Relaxed structures: I41/amd NbBO4(110) on C2/c SrAl4O7(100)

2 cells of NbBO4(110) on 1 of SrAl4O7(100), with [001] along [001]; the film is strained by +2.5% and +0.9% in the plane and −1.7% along its normal. The learned potential PET-MAD placed the film on the substrate, for up to three pairs of terminations. DFT then relaxed up to 6 Å on each side of the interface, with the rest of the substrate held and the rest of the film rigid, and the same atoms of each slab alone.

The interface (24 Al, 16 B, 16 Nb, 106 O and 6 Sr atoms), relaxed in r2SCAN+rVV10:
168
Lattice="5.5341 0 0 0 9.0115 0 0 0 50.4" pbc="T T F"
O 3.358 8.813 7.028
Sr 4.38 6.594 7.317
O 5.155 2.238 7.996
O 3.278 4.504 7.989
Al 4.396 0.752 8.127
O 0.365 4.993 8.149
Al 2.046 8.602 8.285
Al 4.732 3.768 8.607
O 2.351 6.946 8.633
O 0.226 8.619 8.743
Al 1.942 5.258 8.771
O 2.951 0.815 9.201
O 4.585 3.908 10.443
O 1.818 4.798 10.484
Al 0.209 8.197 10.629
Al 2.981 0.793 10.931
O 5.219 6.613 11.101
Al 0.226 4.976 11.295
O 1.743 8.633 11.348
O 4.569 0.251 11.378
Al 3.043 3.896 11.379
O 2.549 2.282 11.646
Sr 0.548 1.714 12.868
O 0.548 4.277 12.868
O 3.315 4.734 12.868
Sr 3.315 7.298 12.868
O 2.1 0.35 14.355
O 4.215 2.335 14.433
Al 3.673 3.968 14.389
Al 0.906 5.043 14.389
O 1.448 6.676 14.433
O 4.867 8.661 14.355
Al 3.674 0.784 14.973
Al 0.907 8.228 14.973
O 2.083 4.002 15.247
O 4.85 5.009 15.247
O 3.581 0.504 16.74
O 0.814 8.508 16.74
Al 1.991 3.722 17.014
Al 4.758 5.29 17.014
Al 1.992 0.538 17.598
O 1.449 2.171 17.553
O 3.564 4.156 17.632
O 0.797 4.856 17.632
O 4.216 6.841 17.553
Al 4.759 8.474 17.598
O 5.116 0.229 19.118
Sr 5.116 2.792 19.118
Sr 2.349 6.22 19.118
O 2.349 8.783 19.118
Al 2.628 0.555 20.645
O 3.268 2.163 20.71
O 1.216 4.197 20.66
O 3.985 4.852 20.702
Al 5.407 8.492 20.654
O 0.529 6.889 20.784
Al 2.776 3.717 21.285
Al 0.025 5.313 21.291
O 0.997 0.646 21.41
O 3.777 8.431 21.424
O 2.723 4.016 23.075
O 0.038 5.082 23.113
Al 0.876 0.847 23.205
Al 3.686 8.223 23.206
O 2.324 0.082 23.716
O 5.234 8.698 23.709
O 0.473 2.382 23.799
Al 1.151 3.893 23.911
Al 3.948 4.987 23.914
O 3.417 6.619 23.898
Sr 1.122 7.102 24.623
O 4.34 4.319 25.469
O 1.399 4.674 25.531
B 4.156 3.476 26.492
O 2.273 8.938 26.472
O 5.503 7.837 26.629
O 2.929 2.859 26.694
Nb 1.522 4.005 27.276
B 1.11 8.508 27.329
O 5.163 3.193 27.438
Nb 3.86 8.506 27.509
O 0.217 0.474 28.038
O 2.888 5.085 28.032
O 1.994 7.732 28.237
O 3.507 1.019 28.696
O 0.62 5.479 28.677
O 1.551 2.6 28.814
O 4.255 7.119 28.803
B 2.517 1.8 29.519
Nb 5.327 1.783 29.485
Nb 2.415 6.241 29.513
B 5.245 6.223 29.512
O 3.531 2.592 30.218
O 1.567 0.974 30.287
O 4.267 5.444 30.281
O 0.659 7.024 30.331
O 4.875 0.32 30.859
O 0.149 3.228 30.882
O 2.068 4.788 30.884
O 2.904 7.745 30.9
B 1.118 4.02 31.661
Nb 3.885 4.02 31.664
Nb 1.118 8.526 31.664
B 3.885 8.526 31.661
O 2.918 0.311 32.446
O 2.084 3.218 32.44
O 0.151 4.816 32.446
O 4.851 7.724 32.44
O 0.702 0.966 33.046
O 4.301 2.563 33.039
O 3.469 5.472 33.046
O 1.534 7.069 33.039
Nb 2.502 1.766 33.823
B 5.268 1.768 33.825
B 2.501 6.274 33.825
Nb 5.269 6.272 33.823
O 4.296 0.995 34.613
O 0.707 2.545 34.608
O 1.529 5.501 34.613
O 3.474 7.051 34.608
O 2.09 0.291 35.195
O 2.911 3.248 35.192
O 4.857 4.797 35.195
O 0.144 7.754 35.192
Nb 1.118 4.02 35.983
B 3.885 4.02 35.98
B 1.118 8.526 35.98
Nb 3.885 8.526 35.983
O 0.151 0.311 36.765
O 4.851 3.218 36.759
O 2.918 4.816 36.765
O 2.084 7.724 36.759
O 3.469 0.966 37.365
O 1.534 2.563 37.359
O 0.702 5.472 37.365
O 4.301 7.069 37.359
B 2.501 1.768 38.144
Nb 5.269 1.766 38.142
Nb 2.502 6.272 38.142
B 5.268 6.274 38.144
O 1.532 0.982 38.922
O 3.471 2.555 38.92
O 4.299 5.488 38.922
O 0.704 7.061 38.92
O 4.85 0.297 39.507
O 0.152 3.236 39.508
O 2.083 4.803 39.507
O 2.919 7.742 39.508
B 1.118 4.02 40.269
Nb 3.885 4.02 40.305
Nb 1.118 8.526 40.305
B 3.885 8.526 40.269
O 2.929 0.336 41.058
O 2.076 3.196 41.056
O 0.162 4.842 41.058
O 4.843 7.702 41.056
O 0.626 0.849 41.734
O 4.378 2.69 41.739
O 3.393 5.355 41.734
O 1.611 7.195 41.739
Nb 2.508 1.768 42.371
Nb 5.275 6.274 42.371
B 5.273 1.765 42.603
B 2.506 6.271 42.603
O 4.094 1.221 43.341
O 0.92 2.304 43.345
O 1.327 5.726 43.341
O 3.687 6.81 43.345

The strained slab of I41/amd NbBO4(110) alone (16 B, 16 Nb and 64 O atoms), relaxed in r2SCAN+rVV10:
96
Lattice="5.5341 0 0 0 9.0115 0 0 0 30.24" pbc="T T F"
O 5.481 4.09 6.542
O 2.714 8.596 6.542
O 3.069 3.355 6.881
O 0.301 7.861 6.881
B 4.381 3.583 7.266
B 1.613 8.089 7.266
Nb 1.435 3.996 7.837
Nb 4.202 8.502 7.837
O 0.066 0.749 8.286
O 2.833 5.255 8.286
O 4.862 3.267 8.529
O 2.094 7.773 8.529
O 3.433 0.952 9.079
O 1.63 2.614 9.124
O 0.666 5.458 9.078
O 4.398 7.12 9.124
B 2.508 1.717 9.905
Nb 5.215 1.786 9.862
B 5.275 6.223 9.905
Nb 2.448 6.292 9.862
O 1.492 0.96 10.62
O 4.259 5.466 10.62
O 3.46 2.499 10.703
O 0.693 7.005 10.703
O 4.843 0.288 11.234
O 0.136 3.253 11.243
O 2.076 4.794 11.234
O 2.903 7.759 11.243
B 1.1 4.027 12.028
Nb 3.867 4.027 12.03
Nb 1.1 8.533 12.03
B 3.867 8.533 12.028
O 2.901 0.317 12.812
O 2.067 3.225 12.806
O 0.134 4.823 12.812
O 4.834 7.73 12.806
O 0.684 0.973 13.412
O 4.283 2.57 13.406
O 3.451 5.479 13.412
O 1.516 7.075 13.406
Nb 2.485 1.773 14.189
B 5.25 1.775 14.191
B 2.483 6.28 14.191
Nb 5.252 6.279 14.189
O 4.279 1.002 14.979
O 0.69 2.551 14.975
O 1.512 5.507 14.979
O 3.457 7.057 14.975
O 2.072 0.298 15.562
O 2.894 3.255 15.558
O 4.84 4.804 15.562
O 0.127 7.761 15.558
Nb 1.1 4.027 16.349
B 3.867 4.027 16.347
B 1.1 8.533 16.347
Nb 3.867 8.533 16.349
O 0.134 0.317 17.131
O 4.834 3.225 17.125
O 2.901 4.823 17.131
O 2.067 7.73 17.125
O 3.451 0.973 17.731
O 1.516 2.57 17.725
O 0.684 5.479 17.731
O 4.283 7.075 17.725
B 2.483 1.775 18.51
Nb 5.252 1.773 18.509
Nb 2.485 6.279 18.509
B 5.25 6.28 18.51
O 1.514 0.989 19.288
O 3.454 2.562 19.286
O 4.282 5.495 19.288
O 0.687 7.068 19.286
O 4.833 0.304 19.873
O 0.135 3.243 19.874
O 2.066 4.81 19.873
O 2.902 7.749 19.874
B 1.101 4.027 20.635
B 3.868 8.533 20.635
Nb 3.868 4.027 20.671
Nb 1.101 8.532 20.671
O 2.912 0.343 21.425
O 2.059 3.203 21.423
O 0.145 4.848 21.425
O 4.826 7.709 21.423
O 0.609 0.856 22.1
O 4.361 2.696 22.106
O 3.376 5.362 22.1
O 1.594 7.202 22.106
Nb 2.491 1.775 22.737
Nb 5.258 6.28 22.737
B 5.256 1.772 22.969
B 2.489 6.277 22.969
O 4.077 1.227 23.707
O 0.902 2.311 23.711
O 1.31 5.733 23.707
O 3.669 6.816 23.711
